Relaxed crystal structures

Ho2Ta3Ge4 (P21/c), relaxed in r2SCAN:
{"group": "P2_1/c", "cell": {"a": 7.103, "b": 7.099, "c": 6.972, "beta": 109.55}, "sites": [["Ho", "4e", 0.3134, 0.1708, 0.4418], ["Ta", "2a", 0, 0, 0], ["Ta", "4e", 0.2445, 0.6752, 0.2541], ["Ge", "4e", 0.0099, 0.1314, 0.6343], ["Ge", "4e", 0.4159, 0.5369, 0.6441]]}

Tb2Ta3Si4 (P21/c), relaxed in r2SCAN:
{"group": "P2_1/c", "cell": {"a": 7.011, "b": 7.027, "c": 6.873, "beta": 108.81}, "sites": [["Tb", "4e", 0.3128, 0.1691, 0.435], ["Ta", "2a", 0, 0, 0], ["Ta", "4e", 0.2431, 0.676, 0.2522], ["Si", "4e", 0.0061, 0.1253, 0.6281], ["Si", "4e", 0.4158, 0.5371, 0.6314]]}

Tb2Er3Ge4 (P21/c), relaxed in r2SCAN:
{"group": "P2_1/c", "cell": {"a": 7.904, "b": 7.701, "c": 7.557, "beta": 112.82}, "sites": [["Tb", "4e", 0.299, 0.179, 0.4412], ["Er", "2a", 0, 0, 0], ["Er", "4e", 0.2636, 0.6608, 0.275], ["Ge", "4e", 0.0069, 0.1324, 0.6309], ["Ge", "4e", 0.411, 0.5348, 0.6793]]}

Tm3Y2Pt4 (P21/c), relaxed in r2SCAN:
{"group": "P2_1/c", "cell": {"a": 7.529, "b": 7.541, "c": 7.525, "beta": 109.9}, "sites": [["Tm", "2a", 0, 0, 0], ["Tm", "4e", 0.2563, 0.1652, 0.7533], ["Y", "4e", 0.3076, 0.6792, 0.9259], ["Pt", "4e", 0.0073, 0.6353, 0.1311], ["Pt", "4e", 0.4138, 0.0375, 0.1472]]}

Tb2Er3Si4 (P21/c), relaxed in r2SCAN:
{"group": "P2_1/c", "cell": {"a": 7.592, "b": 7.643, "c": 7.351, "beta": 106.78}, "sites": [["Tb", "4e", 0.3011, 0.1793, 0.416], ["Er", "2a", 0, 0, 0], ["Er", "4e", 0.2554, 0.681, 0.247], ["Si", "4e", 0.01, 0.1212, 0.6246], ["Si", "4e", 0.4208, 0.5297, 0.6246]]}

Tb2Sc3Si4 (P21/c), relaxed in r2SCAN:
{"group": "P2_1/c", "cell": {"a": 7.382, "b": 7.406, "c": 7.084, "beta": 108.15}, "sites": [["Tb", "4e", 0.3046, 0.1746, 0.4258], ["Sc", "2a", 0, 0, 0], ["Sc", "4e", 0.2504, 0.6789, 0.2505], ["Si", "4e", 0.006, 0.1212, 0.6274], ["Si", "4e", 0.4225, 0.5358, 0.6331]]}
